Relaxed crystal structures

RbPd4Se2 (Cmmm), relaxed in r2SCAN:
{"group": "Cmmm", "cell": {"a": 4.234, "b": 17.098, "c": 4.147}, "sites": [["Rb", "2a", 0, 0, 0], ["Pd", "4i", 0, 0.3055, 0], ["Pd", "4j", 0, 0.1956, 0.5], ["Se", "4j", 0, 0.383, 0.5]]}

Pd5InSe2 (I4/mmm), relaxed in r2SCAN:
{"group": "I4/mmm", "cell": {"a": 4.013, "c": 18.84}, "sites": [["Pd", "2a", 0, 0, 0], ["Pd", "8g", 0, 0.5, 0.1068], ["In", "2b", 0, 0, 0.5], ["Se", "4e", 0, 0, 0.1845]]}
